Relaxed structures from a DFT study of these cases:
- the reaction La(Me2amd)2* + F* + H(Me2amd)(g) → La(Me2amd)3* + HF(g) (Me2amd = N,N'-dimethylacetamidinate) at a top La atom (originally bonded to 9 F) on LaF3(0001)
- the reaction La(Me2amd)3* → La vacancy + La(Me2amd)3(g) (Me2amd = N,N'-dimethylacetamidinate) at a top La atom (originally bonded to 9 F) on LaF3(0001)
- the reaction La* + 3 F* → La vacancy + LaF3(g) at a top La atom (originally bonded to 9 F) on LaF3(0001)
- the reaction La* + 3 F* + 3 H(Me2amd)(g) → La vacancy + La(Me2amd)3(g) + 3 HF(g) (Me2amd = N,N'-dimethylacetamidinate) at a top La atom (originally bonded to 9 F) on LaF3(0001)
- the etch reaction LaF3(s) + 3 H(Me2amd)(g) → La(Me2amd)3(g) + 3 HF(g) (Me2amd = N,N'-dimethylacetamidinate) of bulk LaF3 (P-3c1)
- a top La atom (originally bonded to 9 F) carrying 2 Me2amd (the surface has 2 F fewer; Me2amd = N,N'-dimethylacetamidinate) on LaF3(0001)
- a top La atom (originally bonded to 9 F) carrying 3 Me2amd (the surface has 3 F fewer; Me2amd = N,N'-dimethylacetamidinate) on LaF3(0001)

They can include metastable forms and reference structures, such as a clean host or a free molecule. Learned potentials proposed many of the starting structures, and made any amorphous part.

A slab (C12F78H27La27N6), relaxed in r2SCAN+rVV10 with the first 24 atoms held:
150
Lattice="12.3864 0 0 6.1932 10.727 0 0 0 30" pbc="T T F"
F 9.851 0.834 6.003
F 6.738 0.966 6.004
F 1.99 1.778 6.003
F 3.66 4.408 6.004
F 12.938 4.535 6
F 8.18 5.353 6.004
F 9.845 7.982 6
F 6.738 8.114 6.003
F 14.376 8.937 6
F 10.323 3.577 6.57
F 16.513 7.152 6.57
F 10.322 10.725 6.57
F 0 0 7.025
F 6.193 3.575 7.03
F 12.386 7.151 7.018
La 8.314 2.275 7.205
La 4.007 2.389 7.205
La 12.455 2.486 7.204
La 14.505 5.848 7.205
La 10.198 5.968 7.205
La 6.259 6.062 7.205
La 8.312 9.424 7.204
La 16.392 9.543 7.204
La 12.455 9.638 7.205
F 8.26 0.009 7.991
F 2.058 3.566 8.01
F 8.253 7.153 7.992
F 2.233 0.893 8.406
F 5.833 1.189 8.43
F 10.47 1.521 8.432
F 8.472 4.47 8.407
F 12.021 4.76 8.413
F 14.636 8.046 8.361
F 5.833 8.31 8.424
F 10.496 8.604 8.398
F 4.298 5.104 8.455
F 8.145 2.187 9.627
F 12.591 2.471 9.635
F 3.963 2.621 9.615
F 14.359 5.72 9.574
F 6.513 6.01 9.631
F 10.101 6.128 9.622
F 8.206 9.21 9.64
F 12.684 9.618 9.585
F 16.277 9.73 9.585
F 10.315 10.668 10.335
F 6.205 10.656 10.38
F 12.377 7.193 10.497
F 16.508 7.154 10.488
F 10.376 3.555 10.689
La 14.461 8.389 10.737
La 2.104 1.233 10.779
F 6.126 3.589 10.805
La 8.27 4.751 10.826
La 12.412 4.816 10.813
La 6.214 8.292 10.831
La 10.279 8.331 10.81
La 10.355 1.15 10.852
La 6.146 1.167 10.912
La 4.034 4.77 10.915
F 14.405 3.561 11.134
F 8.272 0.033 11.242
F 8.251 7.179 11.34
F 14.429 6.187 12.001
F 12.067 9.502 12.033
F 16.797 9.465 12.023
F 4.15 1.866 12.098
F 8.264 2.633 12.098
F 5.845 5.927 12.117
F 10.579 5.939 12.073
F 12.404 1.828 12.173
F 8.264 10.037 12.177
F 14.437 8.82 13.065
F 12.906 4.309 13.164
F 8.171 5.301 13.161
F 3.411 4.205 13.281
F 10.027 8.386 13.308
F 6.572 0.939 13.372
F 10.147 1.005 13.355
F 6.446 8.338 13.358
F 10.264 3.706 13.693
F 12.434 7.073 13.711
F 16.389 7.052 13.66
F 6.123 3.602 14.032
F 2.094 1.569 14.308
La 14.379 5.808 14.427
La 10.222 6.076 14.446
La 16.443 9.328 14.373
La 12.476 9.399 14.389
La 8.255 2.416 14.474
La 12.113 2.437 14.543
La 6.226 6.047 14.473
La 8.361 9.761 14.57
F 4.335 0.124 14.757
F 18.467 10.665 14.794
F 14.553 10.663 15.045
F 8.223 7.353 15.116
La 4.196 2.645 15.287
F 12.024 4.959 15.448
F 4.253 5.139 15.382
F 14.403 8.011 15.457
F 8.534 4.649 15.555
F 11.005 8.078 15.712
F 10.148 2.04 15.828
F 5.311 7.914 15.787
N 6.423 1.689 16.46
N 14.459 4.276 16.707
H 15.432 6.168 16.777
H 7.11 8.737 16.772
H 11.874 10.487 16.802
N 13.036 2.461 16.858
N 6.081 3.887 16.852
N 8.576 10.229 16.98
H 13.645 10.619 17.047
H 11.997 0.672 17.086
C 6.493 0.407 17.16
C 6.677 2.782 17.223
H 5.61 5.867 17.301
C 13.616 3.5 17.417
C 14.849 5.502 17.412
N 3.544 1.444 17.499
H 7.341 5.48 17.47
C 7.819 9.109 17.52
C 6.321 5.095 17.611
C 12.306 1.522 17.695
H 13.99 6.075 17.779
H 8.439 8.25 17.811
C 3.017 0.282 17.856
H 11.398 1.951 18.135
H 6.292 0.5 18.232
H 4.114 3.316 18.225
H 8.382 3.519 18.24
H 3.128 5.313 18.265
C 7.632 2.739 18.389
H 7.197 9.393 18.377
H 12.93 1.117 18.499
H 8.144 1.783 18.465
C 3.973 2.3 18.594
H 6.173 4.962 18.692
C 13.307 3.85 18.856
H 12.527 4.619 18.863
H 4.93 1.997 19.045
H 7.13 2.951 19.337
C 9.313 10.546 19.297
H 3.237 2.352 19.403
H 12.929 2.996 19.41
H 14.164 4.256 19.387
H 9.335 9.46 19.354
H 4.017 0.206 19.775
H 2.264 0.159 19.889

A slab (C12F78H27La27N6), relaxed in r2SCAN+rVV10 with the first 24 atoms held:
150
Lattice="12.3864 0 0 6.1932 10.727 0 0 0 30" pbc="T T F"
F 9.851 0.834 6.003
F 6.738 0.966 6.004
F 1.99 1.778 6.003
F 3.66 4.408 6.004
F 12.938 4.535 6
F 8.18 5.353 6.004
F 9.845 7.982 6
F 6.738 8.114 6.003
F 14.376 8.937 6
F 10.323 3.577 6.57
F 16.513 7.152 6.57
F 10.322 10.725 6.57
F 0 0 7.025
F 6.193 3.575 7.03
F 12.386 7.151 7.018
La 8.314 2.275 7.205
La 4.007 2.389 7.205
La 12.455 2.486 7.204
La 14.505 5.848 7.205
La 10.198 5.968 7.205
La 6.259 6.062 7.205
La 8.312 9.424 7.204
La 16.392 9.543 7.204
La 12.455 9.638 7.205
F 2.065 3.578 8.029
F 8.253 7.153 8.023
F 14.456 10.719 8.027
F 5.833 1.139 8.43
F 10.451 1.52 8.412
F 8.486 4.486 8.396
F 12.026 4.703 8.386
F 4.258 5.075 8.437
F 14.674 8.076 8.369
F 5.846 8.296 8.403
F 10.446 8.687 8.389
F 2.29 0.917 8.459
F 8.07 2.173 9.594
F 12.645 2.311 9.613
F 14.243 5.795 9.576
F 6.47 5.915 9.598
F 10.233 6.219 9.555
F 8.08 9.315 9.627
F 12.639 9.477 9.611
F 16.452 9.791 9.619
F 4.045 2.636 9.661
F 4.123 0.051 10.349
F 4.142 7.128 10.273
F 10.325 3.554 10.367
La 10.311 1.22 10.841
La 12.359 4.734 10.792
La 8.301 4.78 10.8
La 6.164 8.297 10.832
La 14.505 8.325 10.763
La 10.276 8.392 10.793
La 6.156 1.185 10.911
La 4.112 4.788 10.856
La 2.121 1.235 10.952
F 6.187 3.594 10.973
F 12.386 7.172 10.968
F 6.211 10.704 11.076
F 14.457 3.614 11.197
F 8.23 7.174 11.244
F 14.449 10.703 11.241
F 10.312 5.729 11.939
F 8.422 2.563 12.016
F 5.848 6.058 12.049
F 14.77 6.118 12.004
F 12.25 2.451 12.08
F 16.55 9.138 12.069
F 11.958 9.683 12.068
F 8.638 9.795 12.099
F 4.133 2.128 12.237
F 12.491 5.206 13.094
F 14.136 8.449 13.137
F 10.29 0.857 13.234
F 8.124 5.128 13.194
F 6.547 1.043 13.341
F 10.275 8.114 13.251
F 6.505 8.395 13.299
F 1.86 1.092 13.63
F 10.344 3.539 13.588
F 4.081 4.71 13.72
F 16.455 7.11 13.851
F 6.216 3.575 14.033
F 14.278 3.561 14.045
La 10.304 5.849 14.349
La 8.329 2.409 14.407
La 6.198 5.977 14.43
La 14.372 5.959 14.386
La 12.359 9.482 14.398
F 4.256 0.257 14.462
La 12.251 2.355 14.536
La 16.471 9.375 14.461
La 8.439 9.544 14.535
F 12.35 7.144 14.827
La 4.028 2.591 14.93
F 18.499 10.603 14.945
F 14.456 10.677 14.888
F 8.262 7.136 15.006
F 11.895 4.592 15.525
F 8.858 4.438 15.602
F 14.708 8.146 15.607
F 10.216 1.75 15.712
F 10.517 8.725 15.69
F 5.469 7.942 15.76
N 6.369 2.229 16.374
H 3.919 6.249 16.44
N 2.655 4.566 16.475
H 5.894 0.223 16.678
N 13.58 2.794 16.71
N 6.221 4.524 16.684
H 7.115 8.843 16.683
H 7.626 0.568 16.946
N 8.516 10.404 16.858
C 6.61 0.959 17.061
H 12.4 1.108 17.063
C 6.707 3.344 17.052
C 15.663 5.707 17.142
C 14.1 3.9 17.19
H 6.081 6.55 17.23
N 3.674 1.506 17.29
H 7.698 5.877 17.433
C 7.809 9.268 17.419
C 6.627 5.652 17.522
H 14.951 6.449 17.521
C 12.675 2.038 17.567
C 3.05 0.409 17.696
H 8.467 8.449 17.742
H 11.748 2.576 17.801
H 4.38 3.366 17.917
H 3.932 5.412 17.969
H 6.396 0.999 18.132
H 8.198 2.312 18.236
C 7.65 3.25 18.23
H 8.373 4.062 18.185
C 4.093 2.408 18.347
H 13.105 5.393 18.326
H 7.163 9.541 18.263
H 13.148 1.733 18.507
C 13.668 4.475 18.517
H 6.409 5.491 18.585
H 4.955 2.056 18.93
H 3.288 2.606 19.068
H 13.027 3.803 19.078
H 14.519 4.745 19.141
C 9.329 10.704 19.147
H 7.109 3.338 19.177
H 9.414 9.62 19.213
H 2.235 0.259 19.702
H 3.987 0.419 19.656

A slab (C12F78H27La27N6), relaxed in r2SCAN+rVV10 with the first 24 atoms held:
150
Lattice="12.3864 0 0 6.1932 10.727 0 0 0 30" pbc="T T F"
F 9.851 0.834 6.003
F 6.738 0.966 6.004
F 1.99 1.778 6.003
F 3.66 4.408 6.004
F 12.938 4.535 6
F 8.18 5.353 6.004
F 9.845 7.982 6
F 6.738 8.114 6.003
F 14.376 8.937 6
F 10.323 3.577 6.57
F 16.513 7.152 6.57
F 10.322 10.725 6.57
F 0 0 7.025
F 6.193 3.575 7.03
F 12.386 7.151 7.018
La 8.314 2.275 7.205
La 4.007 2.389 7.205
La 12.455 2.486 7.204
La 14.505 5.848 7.205
La 10.198 5.968 7.205
La 6.259 6.062 7.205
La 8.312 9.424 7.204
La 16.392 9.543 7.204
La 12.455 9.638 7.205
F 14.452 3.59 8.028
F 8.25 7.149 8.025
F 14.455 10.716 8.024
F 2.275 0.909 8.442
F 5.853 1.137 8.423
F 10.457 1.521 8.416
F 8.47 4.493 8.393
F 12.038 4.72 8.398
F 4.259 5.105 8.416
F 14.686 8.06 8.388
F 5.841 8.292 8.413
F 10.444 8.669 8.387
F 8.095 2.168 9.598
F 12.655 2.323 9.614
F 4.04 2.656 9.572
F 14.274 5.787 9.614
F 6.453 5.938 9.62
F 10.228 6.216 9.568
F 8.076 9.306 9.639
F 12.645 9.435 9.612
F 16.443 9.79 9.614
F 4.126 0.031 10.284
F 4.139 7.135 10.312
F 10.322 3.564 10.359
La 12.366 4.721 10.818
La 4.101 4.77 10.778
La 8.309 4.781 10.795
La 6.161 8.298 10.848
La 14.511 8.32 10.798
La 10.282 8.386 10.795
La 2.135 1.216 10.943
La 6.143 1.197 10.889
La 10.301 1.217 10.857
F 6.197 3.603 10.889
F 12.409 7.162 11.034
F 6.212 10.706 11.062
F 14.456 3.592 11.212
F 14.437 10.7 11.239
F 8.224 7.174 11.258
F 8.422 2.593 12.036
F 10.352 5.747 11.966
F 4.17 2.133 12.05
F 12.161 2.509 12.073
F 5.783 5.974 12.113
F 14.811 6.033 12.097
F 16.557 9.208 12.059
F 11.932 9.714 12.058
F 8.695 9.79 12.112
F 12.528 5.097 13.174
F 8.13 5.189 13.161
F 14.133 8.488 13.18
F 10.277 0.887 13.276
F 6.59 1.04 13.321
F 10.295 8.151 13.281
F 6.522 8.407 13.32
F 1.662 1.064 13.465
F 10.294 3.594 13.666
F 16.462 7.157 13.739
F 6.173 3.58 14.109
F 2.058 3.535 14.195
La 8.292 2.418 14.441
La 10.296 5.892 14.363
La 12.316 9.583 14.376
La 12.253 2.425 14.536
La 6.27 6.02 14.469
La 14.369 5.978 14.501
La 16.478 9.355 14.46
F 4.193 0.465 14.56
La 8.449 9.669 14.564
F 4.152 4.953 14.681
F 12.34 7.21 14.821
F 14.46 10.671 14.944
F 8.318 7.25 15.033
F 18.488 10.621 15.005
La 4.066 2.738 15.509
F 8.627 4.571 15.572
F 11.878 4.656 15.589
F 10.207 1.882 15.74
F 14.81 8.077 15.665
F 10.531 8.877 15.704
F 5.454 7.874 15.79
N 6.429 1.997 16.515
H 7.071 8.929 16.647
N 13.443 2.676 16.817
N 14.825 4.521 16.795
H 5.905 0.002 16.869
N 6.048 4.23 16.867
H 3.68 6.201 16.875
H 12.25 0.968 17.025
N 8.522 10.422 16.987
H 7.65 0.312 17.073
C 6.651 0.73 17.216
C 6.678 3.122 17.222
H 5.75 6.261 17.319
C 13.912 3.757 17.42
C 7.759 9.268 17.429
H 7.427 5.727 17.483
C 15.363 5.667 17.52
C 12.564 1.829 17.615
C 6.38 5.426 17.629
N 3.653 1.473 17.662
H 8.379 8.4 17.697
H 14.602 6.4 17.813
C 3.016 0.336 17.924
H 11.658 2.35 17.949
H 8.391 3.914 18.192
H 6.465 0.8 18.291
H 7.099 9.491 18.276
H 8.202 2.178 18.438
C 7.663 3.119 18.364
H 3.54 5.388 18.42
H 13.071 1.423 18.498
H 4.353 3.265 18.465
H 12.351 4.361 18.73
H 6.225 5.307 18.709
C 4.109 2.254 18.798
C 13.413 4.11 18.8
H 13.936 4.947 19.247
H 5.015 1.859 19.282
H 7.175 3.325 19.32
H 9.313 9.406 19.297
C 9.25 10.492 19.329
H 13.488 3.255 19.472
H 3.347 2.356 19.58
H 2.15 0.017 19.888
H 3.907 0.14 19.893

A slab (C12F78H27La27N6), relaxed in r2SCAN+rVV10 with the first 24 atoms held:
150
Lattice="12.3864 0 0 6.1932 10.727 0 0 0 30" pbc="T T F"
F 9.851 0.834 6.003
F 6.738 0.966 6.004
F 1.99 1.778 6.003
F 3.66 4.408 6.004
F 12.938 4.535 6
F 8.18 5.353 6.004
F 9.845 7.982 6
F 6.738 8.114 6.003
F 14.376 8.937 6
F 10.323 3.577 6.57
F 16.513 7.152 6.57
F 10.322 10.725 6.57
F 0 0 7.025
F 6.193 3.575 7.03
F 12.386 7.151 7.018
La 8.314 2.275 7.205
La 4.007 2.389 7.205
La 12.455 2.486 7.204
La 14.505 5.848 7.205
La 10.198 5.968 7.205
La 6.259 6.062 7.205
La 8.312 9.424 7.204
La 16.392 9.543 7.204
La 12.455 9.638 7.205
F 2.066 3.578 8.026
F 8.255 7.158 8.031
F 14.454 10.719 8.034
F 2.272 0.915 8.431
F 5.856 1.141 8.407
F 10.445 1.548 8.437
F 8.496 4.489 8.401
F 12.02 4.707 8.418
F 4.255 5.112 8.399
F 14.68 8.071 8.385
F 5.845 8.292 8.396
F 10.45 8.622 8.386
F 8.061 2.213 9.607
F 12.655 2.335 9.627
F 4.064 2.653 9.617
F 14.249 5.768 9.584
F 6.469 5.896 9.583
F 10.212 6.187 9.597
F 8.076 9.322 9.635
F 12.634 9.451 9.605
F 16.467 9.802 9.602
F 10.324 10.699 10.189
F 4.125 7.141 10.32
F 10.323 3.591 10.444
La 12.388 4.722 10.847
La 8.283 4.774 10.822
La 6.149 8.315 10.807
La 14.495 8.336 10.772
La 10.278 8.365 10.758
La 2.158 1.196 10.922
La 6.123 1.177 10.859
La 10.311 1.229 10.885
La 4.101 4.794 10.851
F 6.182 3.586 11.044
F 12.372 7.172 10.984
F 6.225 10.713 11.082
F 14.422 10.701 11.222
F 2.078 3.576 11.267
F 8.242 7.192 11.258
F 5.977 6.113 12.007
F 14.613 6.152 12.006
F 16.509 9.231 12.03
F 4.161 1.827 12.064
F 8.459 2.522 12.061
F 12.169 2.512 12.099
F 10.335 5.861 12.064
F 8.78 9.747 12.123
F 11.916 9.652 12.067
F 4.085 4.623 13.167
F 8.07 4.932 13.213
F 14.142 8.487 13.2
F 6.44 8.595 13.226
F 10.334 0.869 13.309
F 6.603 1.006 13.327
F 12.534 5.061 13.253
F 1.678 1.053 13.461
F 4.121 7.123 13.617
F 10.308 3.564 13.688
F 10.349 8.323 13.771
La 12.393 9.612 14.346
F 6.107 3.468 14.403
La 10.311 5.807 14.433
La 6.093 5.882 14.362
La 14.527 5.944 14.391
La 16.545 9.334 14.431
La 8.304 2.407 14.483
F 2.055 3.53 14.532
La 8.299 9.641 14.502
La 12.264 2.395 14.593
F 4.225 0.233 14.776
F 8.245 7.142 14.758
F 14.516 10.624 14.915
F 12.364 7.237 14.991
F 18.5 10.629 15.034
F 4.119 5.222 15.594
F 5.627 7.866 15.649
F 14.991 7.953 15.643
F 8.692 4.516 15.665
F 11.849 4.548 15.701
F 10.206 1.851 15.781
La 4.087 2.666 15.781
N 6.542 1.694 16.645
H 7.536 8.137 16.681
N 13.42 2.052 16.889
N 8.949 9.676 16.95
H 12.33 10.393 16.978
H 7.865 0.063 17.13
N 6.027 3.859 17.105
H 0.469 0.065 17.226
C 6.853 0.434 17.312
N 2.357 3.899 17.276
C 6.77 2.81 17.38
H 5.624 5.883 17.411
C 8.248 8.487 17.431
H 7.342 5.462 17.543
C 13.687 3.169 17.587
H 8.91 7.634 17.649
N 3.753 0.937 17.672
C 12.672 1.045 17.657
H 11.587 1.207 17.653
H 3.53 5.555 17.735
C 6.322 5.118 17.76
H 14.195 5.884 17.854
C 9.506 10.439 17.907
C 14.967 5.119 18.034
H 8.495 3.708 18.233
H 7.645 8.677 18.326
H 6.699 0.47 18.395
C 7.84 2.859 18.442
H 8.448 1.958 18.456
H 4.328 2.755 18.54
H 0.617 1.002 18.701
H 11.83 3.075 18.693
C 12.783 3.596 18.722
H 12.592 4.666 18.65
C 4.135 1.721 18.835
H 6.22 5.07 18.852
H 14.996 4.949 19.118
H 5.048 1.368 19.336
H 9.684 8.794 19.309
C 9.612 9.878 19.313
H 7.407 3.016 19.434
H 3.34 1.765 19.591
H 13.249 3.416 19.697
H 10.48 10.277 19.833
H 8.73 10.144 19.904

A slab (C12F78H27La27N6), relaxed in r2SCAN+rVV10 with the first 24 atoms held:
150
Lattice="12.3864 0 0 6.1932 10.727 0 0 0 30" pbc="T T F"
F 9.851 0.834 6.003
F 6.738 0.966 6.004
F 1.99 1.778 6.003
F 3.66 4.408 6.004
F 12.938 4.535 6
F 8.18 5.353 6.004
F 9.845 7.982 6
F 6.738 8.114 6.003
F 14.376 8.937 6
F 10.323 3.577 6.57
F 16.513 7.152 6.57
F 10.322 10.725 6.57
F 0 0 7.025
F 6.193 3.575 7.03
F 12.386 7.151 7.018
La 8.314 2.275 7.205
La 4.007 2.389 7.205
La 12.455 2.486 7.204
La 14.505 5.848 7.205
La 10.198 5.968 7.205
La 6.259 6.062 7.205
La 8.312 9.424 7.204
La 16.392 9.543 7.204
La 12.455 9.638 7.205
F 8.254 0.009 7.988
F 2.071 3.564 7.999
F 8.25 7.154 8.004
F 2.251 0.901 8.411
F 10.476 1.533 8.435
F 8.468 4.461 8.395
F 12.039 4.76 8.399
F 4.293 5.077 8.446
F 14.624 8.039 8.376
F 5.833 8.322 8.421
F 10.494 8.632 8.388
F 5.811 1.18 8.458
F 8.13 2.156 9.622
F 12.655 2.495 9.611
F 14.373 5.674 9.579
F 6.477 5.971 9.615
F 10.13 6.124 9.59
F 8.206 9.265 9.628
F 12.667 9.618 9.612
F 16.248 9.754 9.585
F 3.951 2.605 9.668
F 16.51 7.172 10.437
F 10.302 10.698 10.436
F 18.554 10.693 10.399
F 12.405 7.17 10.509
F 10.372 3.546 10.603
La 2.079 1.228 10.787
La 10.297 1.157 10.849
F 6.13 3.574 10.824
La 8.274 4.736 10.8
La 12.431 4.78 10.803
La 6.221 8.309 10.824
La 10.311 8.321 10.796
La 14.463 8.384 10.778
La 4.045 4.799 10.895
La 6.144 1.157 10.951
F 8.247 7.161 11.193
F 8.24 0.023 11.312
F 2.063 3.55 11.257
F 10.616 5.89 12.029
F 14.496 6.19 12.011
F 16.758 9.415 12.023
F 12.345 1.971 12.097
F 8.297 2.574 12.078
F 5.791 5.96 12.103
F 12.046 9.509 12.09
F 4.19 1.942 12.247
F 8.145 10.034 12.16
F 8.174 5.389 13.062
F 9.831 8.222 13.148
F 14.453 8.759 13.103
F 12.882 4.366 13.171
F 10.241 1.002 13.344
F 6.405 8.318 13.319
F 6.489 0.98 13.522
F 3.575 4.325 13.461
F 10.265 3.675 13.618
F 12.386 7.074 13.843
F 6.286 3.549 13.893
F 4.013 6.93 13.894
F 2.038 1.517 14.133
La 12.14 2.459 14.437
La 10.174 6.055 14.396
La 16.486 9.287 14.399
La 8.337 2.357 14.499
La 14.322 5.832 14.517
La 6.221 5.959 14.471
La 12.507 9.426 14.542
La 8.317 9.599 14.541
F 10.42 10.715 14.456
F 18.478 10.687 14.814
La 4.287 2.401 14.855
F 14.675 10.692 15.016
F 8.145 7.263 15.12
F 8.422 4.654 15.417
F 11.897 4.861 15.492
F 14.434 8.074 15.494
F 10.669 8.132 15.553
F 10.314 2.088 15.841
F 4.97 4.546 15.812
F 5.459 7.946 15.776
H 1.209 1.567 16.39
N 14.247 3.576 16.402
N 6.849 1.909 16.63
N 15.039 5.672 16.852
H 7.199 8.676 16.887
N 8.634 10.208 16.9
N 12.555 10.381 16.873
C 13.447 2.491 16.957
H 12.369 2.726 17.04
H 6.821 3.974 16.973
N 3.728 1.384 17.136
C 6.935 0.751 17.319
C 14.383 4.608 17.262
H 16.226 7.307 17.301
H 11.886 8.461 17.319
C 7.268 3.086 17.408
H 8.355 3.239 17.43
C 3.183 0.293 17.65
H 4.542 3.264 17.582
C 7.937 9.117 17.565
C 12.552 9.213 17.744
C 15.541 6.632 17.81
H 8.6 8.299 17.879
H 13.542 8.757 17.854
H 1.367 2.207 17.966
C 4.245 2.345 18.092
H 14.758 7.242 18.276
H 6.929 3.04 18.446
H 7.362 9.45 18.436
H 12.686 4.331 18.535
C 7.715 0.706 18.619
H 8.523 1.434 18.619
H 5.124 1.988 18.638
C 13.744 4.58 18.632
H 3.716 6.138 18.611
H 12.173 9.442 18.746
H 3.494 2.628 18.841
H 14.336 10.444 18.768
H 13.825 5.548 19.117
C 9.527 10.718 19.125
H 14.191 3.833 19.291
H 9.521 9.646 19.307
H 4.255 0.406 19.527
H 7.08 0.917 19.484
H 2.504 0.423 19.695

A slab (C12F78H27La27N6), relaxed in r2SCAN+rVV10 with the first 24 atoms held:
150
Lattice="12.3864 0 0 6.1932 10.727 0 0 0 30" pbc="T T F"
F 9.851 0.834 6.003
F 6.738 0.966 6.004
F 1.99 1.778 6.003
F 3.66 4.408 6.004
F 12.938 4.535 6
F 8.18 5.353 6.004
F 9.845 7.982 6
F 6.738 8.114 6.003
F 14.376 8.937 6
F 10.323 3.577 6.57
F 16.513 7.152 6.57
F 10.322 10.725 6.57
F 0 0 7.025
F 6.193 3.575 7.03
F 12.386 7.151 7.018
La 8.314 2.275 7.205
La 4.007 2.389 7.205
La 12.455 2.486 7.204
La 14.505 5.848 7.205
La 10.198 5.968 7.205
La 6.259 6.062 7.205
La 8.312 9.424 7.204
La 16.392 9.543 7.204
La 12.455 9.638 7.205
F 8.254 0.009 7.989
F 2.071 3.564 7.999
F 8.25 7.154 8.004
F 2.252 0.902 8.41
F 10.475 1.532 8.435
F 8.467 4.462 8.394
F 12.04 4.759 8.4
F 4.293 5.077 8.446
F 14.624 8.04 8.375
F 5.835 8.322 8.42
F 10.492 8.633 8.388
F 5.813 1.18 8.457
F 8.13 2.157 9.622
F 12.654 2.493 9.61
F 14.372 5.675 9.58
F 6.477 5.971 9.614
F 10.131 6.125 9.589
F 8.205 9.268 9.629
F 12.666 9.616 9.611
F 16.249 9.754 9.585
F 3.952 2.605 9.667
F 16.51 7.171 10.433
F 10.302 10.698 10.433
F 18.554 10.692 10.401
F 12.405 7.169 10.514
F 10.372 3.546 10.601
La 2.078 1.227 10.786
La 10.296 1.157 10.849
F 6.132 3.576 10.822
La 8.275 4.736 10.8
La 12.431 4.779 10.803
La 6.22 8.307 10.823
La 10.311 8.322 10.796
La 14.464 8.383 10.778
La 6.144 1.157 10.948
La 4.045 4.798 10.895
F 8.247 7.162 11.19
F 8.239 0.023 11.31
F 2.064 3.548 11.256
F 10.613 5.888 12.027
F 14.502 6.188 12.011
F 16.755 9.411 12.022
F 12.345 1.97 12.098
F 8.297 2.572 12.079
F 5.789 5.963 12.103
F 12.047 9.513 12.088
F 4.191 1.944 12.245
F 8.149 10.038 12.162
F 8.175 5.393 13.061
F 9.834 8.223 13.149
F 14.453 8.757 13.101
F 12.883 4.364 13.17
F 10.237 0.997 13.343
F 6.405 8.321 13.315
F 6.484 0.984 13.527
F 3.582 4.326 13.462
F 10.265 3.673 13.618
F 12.387 7.069 13.836
F 6.292 3.552 13.886
F 4.013 6.932 13.902
F 2.039 1.522 14.139
La 12.142 2.459 14.439
La 10.175 6.055 14.396
La 16.485 9.29 14.397
La 8.337 2.357 14.5
La 14.323 5.828 14.519
La 6.223 5.96 14.47
La 12.503 9.422 14.538
La 8.314 9.602 14.544
F 10.417 10.712 14.451
F 18.477 10.691 14.811
La 4.3 2.397 14.852
F 14.668 10.688 15.015
F 8.148 7.265 15.117
F 8.422 4.656 15.415
F 11.897 4.857 15.491
F 14.422 8.075 15.493
F 10.677 8.128 15.554
F 10.314 2.081 15.84
F 4.984 4.54 15.814
F 5.47 7.955 15.772
H 1.211 1.589 16.4
N 14.254 3.596 16.406
N 6.844 1.894 16.621
N 15.059 5.688 16.849
H 7.203 8.681 16.884
N 8.635 10.217 16.898
N 12.525 10.372 16.876
C 13.449 2.516 16.963
H 12.372 2.756 17.042
H 6.832 3.958 16.97
N 3.727 1.395 17.138
C 6.923 0.736 17.313
C 14.397 4.629 17.263
H 16.274 7.302 17.299
C 7.279 3.068 17.398
H 8.368 3.215 17.41
H 11.739 8.517 17.395
H 4.545 3.273 17.587
C 7.935 9.128 17.563
C 3.179 0.306 17.651
C 15.558 6.656 17.802
H 13.447 8.683 17.81
C 12.49 9.216 17.765
H 8.599 8.313 17.886
H 1.365 2.236 17.974
C 4.246 2.355 18.095
H 14.777 7.295 18.231
H 6.951 3.021 18.44
H 7.354 9.463 18.43
H 12.694 4.374 18.533
C 7.721 0.685 18.602
H 8.546 1.394 18.576
H 5.123 1.994 18.642
C 13.755 4.61 18.633
H 3.696 6.166 18.631
H 3.496 2.639 18.844
H 12.206 9.483 18.788
H 14.321 10.414 18.754
C 3.32 0.005 19.127
H 13.846 5.579 19.116
H 14.191 3.859 19.293
H 9.521 9.659 19.308
H 4.23 0.431 19.54
H 7.109 0.923 19.477
H 2.478 0.423 19.688

A molecule (C12H27LaN6), relaxed in r2SCAN+rVV10:
46
C12H27LaN6
La 0.018 -0.088 0
N 1.907 -1.021 -1.372
C 2.682 -2.201 -1.662
C 2.182 0.125 -1.997
C 3.3 0.201 -3.004
N 1.421 1.165 -1.673
C 1.627 2.458 -2.279
H 2.321 -3.027 -1.048
H 2.604 -2.523 -2.71
H 3.752 -2.081 -1.44
H 3.396 1.188 -3.447
H 3.137 -0.527 -3.801
H 4.248 -0.063 -2.53
H 1.48 2.455 -3.367
H 0.903 3.161 -1.864
H 2.624 2.875 -2.082
N -1.89 -1.65 -0.483
C -2.315 -3.028 -0.48
C -2.745 -0.693 -0.843
C -4.155 -1.035 -1.25
N -2.276 0.551 -0.816
C -3.108 1.67 -1.184
H -1.487 -3.657 -0.152
H -2.619 -3.388 -1.472
H -3.154 -3.221 0.204
H -4.738 -0.157 -1.515
H -4.662 -1.56 -0.438
H -4.144 -1.717 -2.103
H -3.461 1.625 -2.223
H -3.99 1.785 -0.539
H -2.525 2.588 -1.089
N 0.214 1.499 1.944
C 0.09 2.884 2.331
C 0.561 0.567 2.827
C 0.844 0.867 4.276
N 0.651 -0.678 2.359
C 1.02 -1.752 3.247
H -0.684 3.053 3.091
H 1.026 3.313 2.712
H -0.194 3.47 1.455
H 1.869 0.582 4.524
H 0.191 0.271 4.917
H 0.708 1.917 4.519
H 1.055 -2.686 2.684
H 2.01 -1.616 3.704
H 0.304 -1.9 4.068
